Relaxed structures: R-3 MgTiO3(10-14) on Ia-3 Lu2O3(110)

2 cells of MgTiO3(10-14) on 1 of Lu2O3(110), with [12-3-1] along [1-1-1]; the film is strained by +1.5% and −2.5% in the plane and +0.7% along its normal. The learned potential PET-MAD placed the film on the substrate, for up to three pairs of terminations. DFT then relaxed up to 6 Å on each side of the interface, with the rest of the substrate held and the rest of the film rigid, and the same atoms of each slab alone.

The interface (40 Lu, 28 Mg, 144 O and 28 Ti atoms), relaxed in r2SCAN+rVV10:
240
Lattice="8.8676 0 0 -2.9559 8.3605 0 0 0 50.4" pbc="T T F"
O 0.826 4.126 6.842
O 3.718 2.289 6.925
Lu 4.181 0.213 7.072
O 6.438 5.718 7.064
O 2.374 6.754 7.083
Lu 1.488 2.146 7.246
Lu 4.46 6.322 7.283
O 8.203 1.874 7.433
Lu -1.201 4.028 7.424
O 2.187 0.006 7.465
Lu 1.667 5.172 8.514
O 3.911 5.049 8.825
Lu -1.661 7.018 8.843
O 5.08 7.588 8.795
O 5.077 0.771 8.853
Lu 4.254 2.891 8.928
O 1.996 2.998 9.123
O 6.369 3.281 9.091
O -0.438 5.22 9.08
Lu 7.225 1.225 9.188
O -0.718 8.261 10.444
O 1.968 6.208 10.521
Lu 4.228 6.411 10.571
O -0.435 2.232 10.716
Lu -1.466 4.191 10.787
Lu 1.472 8.357 10.802
O 6.359 6.129 10.863
Lu 1.685 1.959 11.015
O 3.935 2.155 11.022
O 6.63 0.071 11.128
O 6.361 3.132 12.45
Lu -1.282 7.177 12.373
O -0.449 5.082 12.534
O 3.927 5.407 12.458
Lu 7.586 1.322 12.614
Lu 1.674 5.503 12.614
O 1.985 3.361 12.692
O 0.832 0.77 12.777
O 0.832 7.595 12.77
Lu 4.238 3.274 12.854
O 3.788 8.356 14.104
Lu 7.194 4.319 14.184
O -2.252 6.504 14.189
O 3.659 1.77 14.339
Lu 1.478 2.09 14.424
Lu 4.434 6.27 14.424
O -0.704 2.41 14.509
O 5.079 4.185 14.743
O 2.252 6.037 14.658
Lu 1.674 8.222 14.664
Lu 7.586 0.906 15.994
O 2.123 3.41 16.07
O -0.832 4.946 16.078
O 0.971 0.819 16.155
Lu 4.238 2.858 16.234
Lu -1.674 7.038 16.234
O 0.449 7.459 16.313
O 5.463 1.048 16.398
O 4.941 7.134 16.39
Lu 1.282 5.364 16.474
O 5.208 4.094 17.724
O 7.896 2.046 17.809
Lu 1.282 2.229 17.804
Lu 4.434 0 18.044
Lu -1.478 4.18 18.044
O 2.507 6.411 17.959
O 3.405 1.95 18.129
Lu 4.63 6.132 18.284
O -1.985 6.315 18.279
O 0.703 4.267 18.364
Lu 4.601 2.999 19.633
O 0.968 1.243 19.724
O 0.445 7.343 19.71
O 5.462 0.897 19.794
Lu 7.572 1.31 19.837
O 3.744 4.952 19.876
Lu 1.662 5.507 19.85
O 4.967 7.545 19.905
O 6.75 3.411 20.042
Lu -1.671 7.462 20.095
O 3.623 2.2 21.42
O 0.784 4.222 21.422
Lu 4.23 0.132 21.478
O 6.627 5.946 21.622
Lu 4.379 6.236 21.61
Lu 1.477 2.085 21.682
O 2.232 6.64 21.711
O 8.15 1.786 21.918
Lu -1.309 4.01 21.924
O -0.858 8.332 22.029
O 3.639 4.588 22.505
Lu 1.767 5.164 23.203
Lu 4.261 2.863 23.441
Lu -1.813 7.011 23.437
O 4.83 7.36 23.415
O 6.361 3.294 23.511
O 5.148 0.784 23.559
Lu 7.304 1.093 23.695
O 1.726 2.976 23.685
O -0.35 5.417 24.051
O 1.047 0.515 24.642
O 4.19 4.645 24.853
O 2.3 6.65 25.079
Mg 6.997 4.321 25.2
O -0.652 2.558 25.259
O 3.421 2.044 25.447
Ti 1.215 2.384 25.384
O 6.246 6.276 25.426
Mg 4.313 0.196 25.476
Ti 4.149 6.476 25.497
Mg 0.739 5.706 26.044
O 4.652 8.246 26.069
Ti -2.082 7.928 26.25
Ti 3.832 3.642 26.31
O 1.809 3.963 26.314
O -0.249 7.479 26.39
Mg 6.976 1.688 26.541
O 5.709 3.254 26.584
O 1.005 1.293 27.159
O 3.974 5.578 27.175
O 5.281 0.774 27.34
O -0.658 4.98 27.375
O 1.475 6.477 28.12
O -2.31 7.224 28.125
O 3.62 3.078 28.216
O 7.434 2.239 28.33
Ti -0.466 6.828 28.43
Ti 5.427 2.704 28.539
Mg 2.429 4.777 28.482
Mg 8.425 0.536 28.63
Mg 2.145 1.818 28.802
Mg 5.094 5.997 28.823
Ti 2.171 8.082 28.825
Ti -0.756 3.932 28.858
O 3.116 0.067 29.155
O 1.008 3.52 29.209
O 6.074 4.277 29.224
O 3.959 7.697 29.207
O 5.277 1.498 29.939
O -0.612 5.704 29.913
O 3.547 5.214 30.139
O 0.65 1.035 30.162
O 2.767 2.485 30.869
O -1.022 3.207 30.861
O 5.723 6.665 30.869
O 1.934 7.387 30.861
Mg 3.712 0.728 31.2
Ti 0.758 2.833 31.21
Mg 6.668 4.908 31.2
Ti 3.714 7.014 31.21
Mg 6.383 1.996 31.617
Ti 3.426 4.072 31.607
Mg 0.471 6.177 31.617
Ti -2.486 8.252 31.607
O 7.329 0.239 31.95
O 1.417 4.419 31.95
O 5.205 3.698 31.956
O -0.707 7.878 31.956
O 0.631 1.695 32.683
O 3.587 5.876 32.683
O 4.806 1.189 32.862
O -1.106 5.369 32.862
O 6.975 2.644 33.597
O 3.186 3.366 33.588
O 1.063 6.824 33.597
O 6.142 7.546 33.588
Mg 7.92 0.888 33.928
Ti 4.966 2.993 33.938
Mg 2.009 5.068 33.928
Ti -0.946 7.173 33.938
Ti 4.678 0.051 34.334
Mg 1.724 2.156 34.345
Ti -1.234 4.232 34.334
Mg 4.679 6.336 34.345
O 2.669 0.398 34.678
O 0.545 3.857 34.684
O 5.625 4.579 34.678
O 3.501 8.038 34.684
O 4.839 1.855 35.41
O -1.073 6.035 35.41
O 0.146 1.348 35.59
O 3.102 5.529 35.59
O 2.315 2.804 36.325
O 7.394 3.526 36.316
O 5.271 6.984 36.325
O 1.483 7.706 36.316
Mg 3.261 1.047 36.656
Ti 0.307 3.153 36.665
Mg 6.217 5.228 36.656
Ti 3.262 7.333 36.665
Ti 0.018 0.211 37.062
Mg 5.932 2.316 37.072
Ti 2.974 4.391 37.062
Mg 0.02 6.496 37.072
O 6.877 0.558 37.405
O 4.753 4.017 37.412
O 0.965 4.738 37.405
O -1.158 8.197 37.412
O 0.179 2.015 38.138
O 3.135 6.195 38.138
O 4.363 1.517 38.326
O -1.548 5.697 38.326
O 2.721 3.7 39.037
O 5.677 7.88 39.037
O 6.515 2.962 39.092
O 0.603 7.143 39.092
Mg 7.472 1.213 39.383
Ti 4.5 3.319 39.381
Mg 1.56 5.393 39.383
Ti -1.412 7.499 39.381
Ti 4.25 0.376 39.806
Mg 1.241 2.513 39.8
Ti 7.206 4.556 39.806
Mg 4.197 6.693 39.8
O 6.014 0.009 40.148
O 2.206 0.751 40.071
O 0.102 4.189 40.148
O 5.162 4.931 40.071
O 4.354 2.194 40.858
O -1.558 6.374 40.858
O -0.283 1.673 41.024
O 2.673 5.853 41.024
O 6.93 3.978 41.831
O 1.018 8.159 41.831
O 1.845 3.139 41.917
O 4.801 7.32 41.917
Mg 2.631 1.329 41.97
Mg 5.587 5.509 41.97
Ti -0.094 3.525 42.231
Ti 2.862 7.705 42.231
Mg 5.553 2.681 42.399
Mg -0.358 6.861 42.399
Ti 8.487 0.677 42.543
Ti 2.575 4.857 42.543
O 1.329 0.055 42.857
O 6.392 0.943 42.892
O 4.285 4.235 42.857
O 0.48 5.124 42.892
O -0.292 2.294 43.52
O 2.664 6.474 43.52

The strained slab of R-3 MgTiO3(10-14) alone (28 Mg, 84 O and 28 Ti atoms), relaxed in r2SCAN+rVV10:
140
Lattice="8.8676 0 0 -2.9559 8.3605 0 0 0 32" pbc="T T F"
O 1.045 0.759 6.614
O 4 4.939 6.614
O 3.224 2.106 7.242
O 6.179 6.286 7.242
O -0.579 2.999 7.282
O 2.377 7.179 7.282
Ti 1.128 2.374 7.59
Ti 4.084 6.554 7.59
Mg 4.058 0.372 7.735
Mg 7.014 4.553 7.735
Ti 3.788 3.706 7.901
Ti -2.124 7.887 7.901
Mg 6.986 1.724 8.159
O 1.864 4.096 8.224
Mg 1.075 5.904 8.159
O 4.82 8.277 8.225
O 5.641 3.262 8.305
O -0.271 7.442 8.305
O 1.034 1.385 9.113
O 3.989 5.565 9.113
O 5.263 0.861 9.271
O -0.649 5.041 9.27
O 3.599 3.051 9.98
O -2.313 7.232 9.98
O 7.414 2.301 10.062
O 1.502 6.481 10.062
Mg 8.377 0.544 10.344
Ti 5.367 2.682 10.318
Mg 2.466 4.725 10.344
Ti -0.544 6.862 10.318
Mg 2.151 1.843 10.748
Ti -0.794 3.917 10.75
Mg 5.107 6.023 10.748
Ti 2.162 8.097 10.75
O 3.1 0.092 11.037
O 6.056 4.273 11.037
O 0.985 3.537 11.095
O 3.94 7.717 11.095
O 5.256 1.541 11.798
O -0.655 5.721 11.798
O 0.581 1.038 12.008
O 3.537 5.219 12.008
O 2.74 2.497 12.73
O -1.049 3.219 12.722
O 5.696 6.677 12.73
O 1.907 7.399 12.722
Mg 3.685 0.74 13.062
Ti 0.731 2.845 13.071
Mg 6.641 4.92 13.062
Ti 3.687 7.026 13.071
Mg 6.356 2.009 13.478
Ti 3.399 4.084 13.468
Mg 0.444 6.189 13.478
Ti -2.513 8.264 13.468
O 7.302 0.251 13.811
O 5.178 3.71 13.818
O 1.39 4.431 13.811
O -0.734 7.89 13.818
O 0.604 1.708 14.544
O 3.56 5.888 14.544
O 4.779 1.201 14.724
O -1.133 5.381 14.724
O 3.159 3.378 15.45
O 6.115 7.559 15.45
O 6.948 2.656 15.458
O 1.036 6.837 15.458
Mg 7.894 0.9 15.789
Ti 4.939 3.005 15.799
Mg 1.982 5.08 15.789
Ti -0.973 7.185 15.799
Ti 4.651 0.064 16.195
Mg 1.697 2.168 16.206
Ti -1.261 4.244 16.195
Mg 4.652 6.348 16.206
O 2.642 0.41 16.539
O 0.518 3.87 16.545
O 5.598 4.591 16.539
O 3.474 8.05 16.545
O 4.812 1.867 17.271
O -1.1 6.047 17.271
O 0.119 1.361 17.451
O 3.075 5.541 17.451
O 2.288 2.816 18.186
O 7.367 3.538 18.177
O 5.244 6.996 18.186
O 1.456 7.718 18.177
Mg 3.234 1.059 18.517
Ti 0.28 3.165 18.527
Mg 6.19 5.24 18.517
Ti 3.236 7.345 18.527
Ti -0.008 0.223 18.923
Mg 5.905 2.328 18.933
Ti 2.947 4.404 18.923
Mg -0.007 6.508 18.933
O 6.85 0.57 19.267
O 4.726 4.029 19.273
O 0.938 4.75 19.267
O -1.185 8.21 19.273
O 0.152 2.027 19.999
O 3.108 6.207 19.999
O 4.336 1.529 20.188
O -1.575 5.709 20.188
O 2.694 3.712 20.898
O 5.65 7.892 20.898
O 6.488 2.974 20.953
O 0.576 7.155 20.953
Mg 7.445 1.225 21.244
Ti 4.473 3.331 21.242
Mg 1.534 5.405 21.244
Ti -1.439 7.511 21.242
Ti 4.223 0.388 21.667
Mg 1.214 2.525 21.661
Ti 7.179 4.569 21.667
Mg 4.17 6.705 21.661
O 2.179 0.763 21.932
O 5.135 4.943 21.932
O 5.987 0.021 22.009
O 0.075 4.201 22.009
O 4.327 2.206 22.72
O -1.585 6.386 22.72
O -0.31 1.685 22.886
O 2.646 5.865 22.886
O 6.903 3.991 23.692
O 0.991 8.171 23.692
Mg 2.604 1.341 23.831
O 1.819 3.151 23.778
Mg 5.56 5.521 23.831
O 4.774 7.332 23.778
Ti -0.121 3.537 24.093
Ti 2.835 7.718 24.093
Mg 5.527 2.693 24.26
Mg -0.385 6.873 24.26
Ti 8.46 0.689 24.404
Ti 2.548 4.869 24.404
O 1.302 0.067 24.718
O 4.258 4.247 24.718
O 6.365 0.955 24.753
O 0.453 5.136 24.753
O -0.319 2.306 25.381
O 2.637 6.486 25.381

The interface (40 Lu, 28 Mg, 144 O and 28 Ti atoms), relaxed in r2SCAN+rVV10:
240
Lattice="8.8676 0 0 -2.9559 8.3605 0 0 0 50.4" pbc="T T F"
O 4.967 0.748 6.783
O 5.231 7.742 6.785
Lu 1.667 4.94 6.856
O 3.803 4.956 6.862
Lu 4.214 2.812 7.048
O -0.438 5.33 6.951
O 1.951 2.932 7.125
Lu -1.708 7.018 7.069
Lu 7.052 1.133 7.229
O 6.278 3.157 7.176
Lu 4.241 6.384 8.362
O -0.742 8.266 8.393
O 1.949 6.173 8.523
Lu -1.437 4.136 8.614
O -0.464 2.188 8.678
Lu 1.444 8.334 8.697
O 6.373 6.112 8.792
Lu 1.635 1.945 8.995
O 3.904 2.103 9.038
O 6.568 0.085 9.054
O 6.369 3.146 10.404
O 3.954 5.439 10.376
Lu -1.287 7.152 10.356
O -0.446 5.077 10.497
Lu 7.564 1.327 10.567
Lu 1.678 5.506 10.589
O 1.973 3.367 10.657
O 0.807 7.6 10.74
O 0.82 0.745 10.754
Lu 4.249 3.291 10.805
O 3.788 8.356 12.078
Lu 7.194 4.319 12.158
O -2.252 6.504 12.163
O 3.659 1.77 12.313
Lu 1.478 2.09 12.398
Lu 4.434 6.27 12.398
O -0.704 2.41 12.483
O 2.252 6.037 12.633
Lu 1.674 8.222 12.638
O 5.079 4.185 12.718
Lu 7.586 0.906 13.968
O 2.123 3.41 14.044
O 0.971 0.819 14.129
O -0.832 4.946 14.052
Lu 4.238 2.858 14.208
Lu -1.674 7.038 14.208
O 0.449 7.459 14.287
O 5.463 1.048 14.372
Lu 1.282 5.364 14.448
O 4.941 7.134 14.364
O 5.208 4.094 15.698
O 7.896 2.046 15.783
Lu 1.282 2.229 15.778
O 2.507 6.411 15.933
Lu 4.434 0 16.018
Lu -1.478 4.18 16.018
O 3.405 1.95 16.103
O 0.703 4.267 16.338
Lu 4.63 6.132 16.258
O -1.985 6.315 16.253
Lu 4.63 2.997 17.588
O 5.463 0.901 17.749
O 0.971 1.226 17.672
O 0.449 7.312 17.664
Lu 7.586 1.322 17.828
Lu 1.674 5.503 17.828
O 4.941 7.541 17.907
O 6.744 3.414 17.984
O 3.788 4.951 17.992
Lu -1.674 7.454 18.068
O 0.83 4.157 19.302
Lu 4.237 0.153 19.395
O 3.689 2.329 19.442
O 6.599 5.933 19.544
Lu 1.49 2.077 19.626
Lu 4.438 6.273 19.636
O 2.264 6.607 19.715
O 8.164 1.835 19.931
Lu -1.272 4.017 19.87
O -0.85 8.341 19.88
Lu 1.727 5.093 21.19
O 5.134 0.826 21.295
O 3.979 4.979 21.343
Lu -1.688 7.027 21.426
O 5.063 7.568 21.376
Lu 4.265 2.858 21.538
O 2.04 2.979 21.573
O 6.414 3.304 21.613
O -0.419 5.269 21.554
Lu 7.225 1.189 21.86
O 2.307 0.037 22.528
O 2.058 6.203 22.946
Lu 4.218 6.403 23.032
Lu 1.445 8.227 23.075
O -0.383 2.326 23.218
Lu -1.306 4.215 23.165
Lu 1.676 1.816 23.273
O 6.396 6.113 23.513
O 3.781 2.097 23.69
O 3.587 8.335 23.673
O 6.168 3.886 24.752
O 0.408 8.139 24.921
O -0.391 5.288 25.283
O 4.425 6.141 25.298
O 1.595 2.081 25.441
Ti 6.246 5.779 25.436
Ti 3.514 1.6 25.739
Mg 3.364 7.906 25.708
O 5.401 1.267 25.792
Mg 0.396 3.618 26.007
Ti 0.106 6.898 26.153
O -1.881 7.325 26.247
Ti 6.043 2.924 26.269
Mg 0.325 0.811 26.376
Mg 3.224 5.019 26.398
O 4.049 3.251 26.541
O 1.956 6.591 26.534
O 7.862 2.392 26.573
O 6.213 4.718 27.171
O 3.19 0.515 27.288
O 4.547 8.318 27.409
O 1.577 4.174 27.479
O -0.106 6.346 28.138
O 0.778 1.435 28.265
O 5.855 2.249 28.291
O 3.711 5.63 28.266
Ti 7.617 1.83 28.546
Ti 1.703 6.028 28.54
Mg 4.673 3.899 28.566
Mg -1.176 8.063 28.572
Mg 4.367 0.991 28.883
Mg -1.579 5.15 28.863
Ti 4.411 7.253 28.913
Ti 1.442 3.051 28.961
O -0.575 3.423 29.242
O 2.371 7.609 29.236
O 3.215 2.684 29.304
O 6.183 6.863 29.26
O 7.509 0.655 29.992
O 1.582 4.869 29.999
O 2.828 0.186 30.209
O 5.772 4.376 30.203
O 4.979 1.642 30.927
O 1.191 2.364 30.918
O -0.933 5.822 30.927
O 4.147 6.544 30.918
Ti 2.971 1.991 31.268
Mg 0.013 4.066 31.258
Ti 5.926 6.171 31.268
Mg 2.969 8.246 31.258
Mg -0.272 1.154 31.675
Ti 5.638 3.229 31.664
Mg 2.684 5.334 31.675
Ti -0.274 7.41 31.664
O 7.417 2.855 32.014
O 3.629 3.576 32.008
O 1.505 7.035 32.014
O -2.282 7.756 32.008
O 2.843 0.853 32.74
O 5.799 5.033 32.74
O 7.018 0.346 32.92
O 1.106 4.526 32.92
O 5.399 2.523 33.646
O -0.513 6.704 33.646
O 0.319 1.802 33.655
O 3.275 5.982 33.655
Mg 1.265 0.045 33.986
Ti 7.179 2.15 33.995
Mg 4.221 4.225 33.986
Ti 1.267 6.33 33.995
Mg 3.936 1.313 34.402
Ti 0.979 3.389 34.392
Mg 6.892 5.494 34.402
Ti 3.935 7.569 34.392
O 2.758 3.015 34.742
O -1.03 3.736 34.735
O 5.713 7.195 34.742
O 1.926 7.916 34.735
O 7.051 1.012 35.468
O 1.139 5.192 35.468
O 2.358 0.506 35.648
O 5.314 4.686 35.648
O 4.528 1.961 36.382
O 0.739 2.683 36.374
O -1.384 6.141 36.382
O 3.695 6.863 36.374
Mg 5.473 0.205 36.713
Ti 2.519 2.31 36.723
Mg -0.439 4.385 36.713
Ti 5.475 6.49 36.723
Mg 8.144 1.473 37.13
Ti 5.187 3.549 37.12
Mg 2.232 5.653 37.13
Ti -0.725 7.729 37.12
O 6.966 3.174 37.469
O 3.178 3.895 37.463
O 1.054 7.355 37.469
O -2.734 8.076 37.463
O 2.391 1.172 38.196
O 5.347 5.352 38.196
O 6.576 0.674 38.384
O 0.664 4.854 38.384
O -0.14 2.12 39.15
O 4.933 2.857 39.095
O 2.816 6.3 39.15
O -0.979 7.037 39.095
Mg 0.817 0.37 39.44
Ti 6.712 2.476 39.439
Mg 3.773 4.551 39.44
Ti 0.801 6.656 39.439
Mg 3.454 1.67 39.858
Ti 0.551 3.714 39.864
Mg 6.41 5.851 39.858
Ti 3.507 7.894 39.864
O 7.374 4.089 40.129
O 1.462 8.269 40.129
O 2.314 3.346 40.205
O 5.27 7.527 40.205
O 6.566 1.351 40.916
O 0.654 5.531 40.916
O 1.93 0.83 41.082
O 4.886 5.011 41.082
O 0.275 3.136 41.889
O 3.23 7.316 41.889
Mg 4.844 0.486 42.027
O 4.058 2.297 41.975
Mg -1.068 4.667 42.027
O -1.854 6.477 41.975
Ti 2.118 2.683 42.289
Ti 5.074 6.863 42.289
Mg 7.766 1.838 42.456
Mg 1.854 6.018 42.456
Ti 4.787 4.014 42.601
Ti -1.124 8.194 42.601
O 8.604 0.101 42.949
O 6.497 3.393 42.915
O 2.693 4.281 42.949
O 0.586 7.573 42.915
O 1.92 1.451 43.578
O 4.876 5.631 43.578
